Relaxed point defects in Sc3ZnN (Pm-3m)

Each is one defect in a periodic cell, named by the atoms that it adds and removes. Nearby atoms may have rearranged, and its site needn't be the most stable one. Unless it was free, the lattice is the bulk crystal's, which may come from another functional.

One Zn vacancy (N10Sc30Zn9, net moment 1.8 μB), relaxed in r2SCAN:
49
Lattice="8.7735 -4.3867 0 4.3867 8.7735 0 0 4.3867 8.7735" pbc="T T T"
Sc 6.444 -2.112 0.005
Zn 4.361 0.016 -0.001
Zn 8.759 -0.029 0.004
Sc 6.58 2.193 0
Sc 2.301 2.301 0.001
Zn 8.8 4.371 0.001
Sc 8.766 -2.137 2.165
Sc 2.253 0.007 2.192
Sc 6.552 0.008 2.21
N 2.186 2.192 2.182
Sc 4.394 2.217 2.242
N 6.581 2.194 2.203
Sc 8.767 2.173 2.212
N 10.972 2.196 2.182
Sc 6.598 4.381 2.21
Sc 10.908 4.383 2.207
Sc 4.387 6.527 2.17
N 6.575 6.59 2.173
N 10.967 6.575 2.187
Sc 2.196 4.386 2.25
Sc 8.773 6.579 2.28
Zn 4.385 8.778 4.333
Zn 4.387 0 4.387
Zn 8.775 -0.005 4.441
Sc 2.143 2.18 4.385
Sc 6.618 2.184 4.398
Zn 4.384 4.397 4.384
Zn 8.777 4.376 4.39
Sc 2.193 6.58 4.387
Sc 6.542 6.59 4.375
Sc 11.018 6.593 4.389
Sc 4.387 2.194 6.493
Sc 10.964 4.387 6.523
Sc 8.766 6.557 6.532
N 2.193 2.198 6.586
N 6.585 2.183 6.6
Sc 8.773 2.246 6.603
Sc 2.252 4.39 6.567
Sc 6.562 4.393 6.563
N 2.188 6.577 6.592
Sc 4.393 6.6 6.561
N 6.579 6.58 6.571
N 10.975 6.582 6.591
Sc 6.608 8.766 6.563
Sc 10.907 8.766 6.581
Sc 4.394 10.911 6.608
Sc 10.859 6.472 8.772
Zn 4.401 8.802 8.77
Sc 6.716 10.886 8.769

One N vacancy (N9Sc30Zn10), relaxed in r2SCAN:
49
Lattice="8.7735 -4.3867 0 4.3867 8.7735 0 0 4.3867 8.7735" pbc="T T T"
Zn 0.011 0.011 0.011
Zn 4.375 0.01 0.011
Zn 8.785 -0.011 0.011
Zn 4.376 4.376 0.011
Zn 8.773 4.387 0.002
Sc 6.58 6.571 -0.001
N 6.582 -2.193 2.193
Sc 8.732 -2.197 2.194
Sc 6.58 0 2.193
Sc 4.428 2.197 2.193
N 6.578 2.193 2.193
Sc 8.771 2.2 2.194
N 10.967 2.192 2.193
Sc 2.19 4.429 2.194
Sc 6.587 4.388 2.193
Sc 10.96 4.385 2.194
Sc 4.387 6.58 2.193
N 6.58 6.582 2.194
Sc 8.776 6.573 2.193
Sc 6.584 8.731 2.193
Zn 4.375 0.011 4.375
Zn 8.786 -0.01 4.376
Sc 2.193 2.19 4.429
Sc 6.586 2.194 4.389
Sc 10.967 2.202 4.388
Zn 4.375 4.376 4.375
Zn 8.774 4.386 4.385
Sc 6.583 6.57 4.389
Sc 10.958 6.583 4.389
Zn 4.397 8.784 4.375
Sc 6.58 0.001 6.578
Sc 4.388 2.193 6.587
N 6.58 2.193 6.58
Sc 8.772 2.194 6.574
Sc 2.193 4.387 6.58
Sc 6.58 4.385 6.582
Sc 10.967 4.392 6.573
N 2.195 6.582 6.581
Sc 4.39 6.58 6.571
N 6.58 6.577 6.58
Sc 8.773 6.58 6.58
N 10.967 6.583 6.58
Sc 6.58 8.768 6.587
Sc 4.383 10.967 6.589
N 6.579 10.965 6.58
Sc 2.194 6.583 8.731
Sc 6.574 2.192 8.771
Sc 6.589 6.578 8.771
Sc 10.964 6.59 8.771
